Relaxed structures from a DFT study of HCl adsorbed on a free sheet of graphene

They can include metastable forms and reference structures, such as a clean host or a free molecule. Learned potentials proposed many of the starting structures, and made any amorphous part.

A slab (C50ClH), relaxed in r2SCAN+rVV10 with the first atom held:
52
Lattice="12.2736 0 0 -6.1368 10.6293 0 0 0 17" pbc="T T F"
C 0 0 5.001
C 2.455 0 5.003
C 4.909 0 5.002
C 7.364 -0.001 4.998
C 9.819 -0.001 4.995
C 0 1.417 4.997
C 2.455 1.417 5.002
C 4.909 1.417 5.002
C 7.364 1.416 4.994
C 9.82 1.416 4.987
C -1.227 2.126 4.989
C 1.227 2.126 5
C 3.682 2.126 5.003
C 6.136 2.126 4.998
C 8.591 2.124 4.986
C -1.227 3.543 4.989
C 1.228 3.543 4.999
C 3.682 3.543 5.003
C 6.136 3.543 5
C 8.591 3.543 4.989
C -2.453 4.252 4.988
C 0 4.252 4.996
C 2.454 4.252 5.003
C 4.909 4.252 5.003
C 7.363 4.252 4.997
C -2.454 5.67 4.996
C 0 5.669 4.999
C 2.455 5.669 5.003
C 4.909 5.669 5.004
C 7.364 5.669 5
C -3.682 6.378 5
C -1.227 6.378 4.999
C 1.227 6.377 5.002
C 3.682 6.378 5.004
C 6.136 6.378 5.003
C -3.682 7.795 5.002
C -1.227 7.795 5.002
C 1.227 7.795 5.002
C 3.682 7.795 5.003
C 6.137 7.795 5.003
C -4.91 8.503 5.003
C -2.455 8.503 5.002
C 0 8.503 5.002
C 2.455 8.503 5.001
C 4.909 8.503 5.002
C -4.909 9.921 5.003
C -2.455 9.92 5.003
C 0 9.92 5.001
C 2.455 9.92 4.998
C 4.91 9.92 4.999
H 9.027 3.072 7.312
Cl 9.538 2.848 8.469

A slab (C50ClH), relaxed in r2SCAN+rVV10 with the first atom held:
52
Lattice="12.2736 0 0 -6.1368 10.6293 0 0 0 17" pbc="T T F"
C 0 0 5.001
C 2.456 0 5.01
C 4.91 -0.001 5.016
C 7.365 -0.001 5.015
C 9.819 -0.001 5.008
C 0.001 1.417 5.008
C 2.456 1.417 5.013
C 4.91 1.416 5.016
C 7.365 1.416 5.016
C 9.82 1.416 5.011
C -1.227 2.125 5.011
C 1.228 2.125 5.012
C 3.683 2.125 5.015
C 6.138 2.125 5.016
C 8.592 2.125 5.015
C -1.226 3.542 5.015
C 1.228 3.542 5.015
C 3.683 3.542 5.015
C 6.138 3.542 5.015
C 8.592 3.542 5.016
C -2.454 4.251 5.016
C 0.001 4.251 5.015
C 2.455 4.251 5.015
C 4.91 4.251 5.014
C 7.365 4.251 5.015
C -2.454 5.668 5.016
C 0.001 5.668 5.017
C 2.456 5.668 5.014
C 4.91 5.668 5.01
C 7.365 5.668 5.012
C -3.681 6.376 5.013
C -1.226 6.377 5.017
C 1.228 6.377 5.015
C 3.683 6.377 5.01
C 6.137 6.376 5.006
C -3.68 7.793 5.011
C -1.226 7.794 5.017
C 1.228 7.794 5.015
C 3.683 7.794 5.006
C 6.136 7.793 4.998
C -4.909 8.502 5.003
C -2.453 8.502 5.014
C 0.001 8.502 5.017
C 2.455 8.502 5.011
C 4.909 8.503 4.999
C -4.909 9.921 5.003
C -2.454 9.92 5.014
C 0.001 9.92 5.016
C 2.456 9.92 5.011
C 4.91 9.92 5
H 6.817 8.83 7.358
Cl 6.224 8.945 8.492

A slab (C50ClH), relaxed in r2SCAN+rVV10 with the first atom held:
52
Lattice="12.2736 0 0 -6.1368 10.6293 0 0 0 17" pbc="T T F"
C 0 0 5.001
C 2.454 0 5.01
C 4.909 0 5.012
C 7.364 0 5.009
C 0.001 1.417 5
C 2.455 1.417 5.01
C 4.909 1.417 5.013
C 7.363 1.417 5.01
C 9.818 1.417 5.001
C -1.226 2.127 5
C 1.227 2.126 5.007
C 3.682 2.126 5.012
C 6.136 2.126 5.012
C 8.59 2.127 5.008
C -1.227 3.544 5.007
C 1.227 3.543 5.009
C 3.682 3.543 5.012
C 6.136 3.543 5.013
C 8.591 3.544 5.011
C -2.455 4.252 5.01
C 0 4.252 5.009
C 2.454 4.252 5.011
C 4.909 4.252 5.013
C 7.364 4.252 5.013
C -2.455 5.669 5.012
C 0 5.669 5.011
C 2.454 5.669 5.011
C 4.909 5.669 5.012
C 7.364 5.669 5.013
C -3.683 6.378 5.013
C -1.228 6.378 5.012
C 1.227 6.378 5.011
C 3.682 6.378 5.011
C 6.136 6.378 5.012
C -3.682 7.795 5.012
C -1.228 7.795 5.012
C 1.227 7.795 5.01
C 3.682 7.795 5.008
C 6.137 7.795 5.009
C -4.91 8.504 5.01
C -2.455 8.504 5.013
C 0 8.504 5.011
C 2.454 8.503 5.008
C 4.909 8.503 5.005
C -4.91 9.921 5.008
C -2.455 9.921 5.012
C 0 9.921 5.011
C 2.454 9.92 5.005
C 4.91 9.92 4.999
C 3.682 10.628 4.998
H 10.38 1.089 7.346
Cl 10.898 0.729 8.465

A slab (C50ClH), relaxed in r2SCAN+rVV10 with the first atom held:
52
Lattice="12.2736 0 0 -6.1368 10.6293 0 0 0 17" pbc="T T F"
C 0 0 5.001
C 2.454 0.001 5.018
C 4.909 0.001 5.027
C 7.364 0.001 5.024
C 9.818 0 5.009
C 0.001 1.417 5.001
C 2.455 1.418 5.018
C 4.909 1.418 5.027
C 7.363 1.418 5.024
C 9.817 1.417 5.007
C -1.228 2.127 5.006
C 1.228 2.127 5.013
C 3.682 2.127 5.025
C 6.136 2.127 5.027
C 8.59 2.127 5.018
C -1.228 3.546 5.018
C 1.227 3.544 5.02
C 3.682 3.544 5.027
C 6.136 3.544 5.029
C 8.591 3.544 5.023
C -2.455 4.253 5.024
C 0 4.253 5.022
C 2.455 4.253 5.026
C 4.909 4.253 5.029
C 7.364 4.253 5.028
C -2.455 5.671 5.028
C 0 5.671 5.028
C 2.454 5.67 5.029
C 4.909 5.67 5.028
C 7.364 5.67 5.028
C -3.683 6.379 5.028
C -1.228 6.379 5.029
C 1.227 6.379 5.029
C 3.682 6.379 5.028
C 6.136 6.379 5.027
C -3.682 7.796 5.025
C -1.228 7.796 5.029
C 1.227 7.796 5.029
C 3.682 7.796 5.024
C 6.137 7.796 5.021
C -4.91 8.504 5.019
C -2.455 8.505 5.027
C 0 8.505 5.029
C 2.454 8.504 5.024
C 4.909 8.504 5.017
C -4.909 9.921 5.012
C -2.455 9.922 5.025
C 0 9.922 5.028
C 2.454 9.921 5.019
C 4.909 9.921 5.007
H 11.099 1.603 7.322
Cl 11.13 1.07 8.491
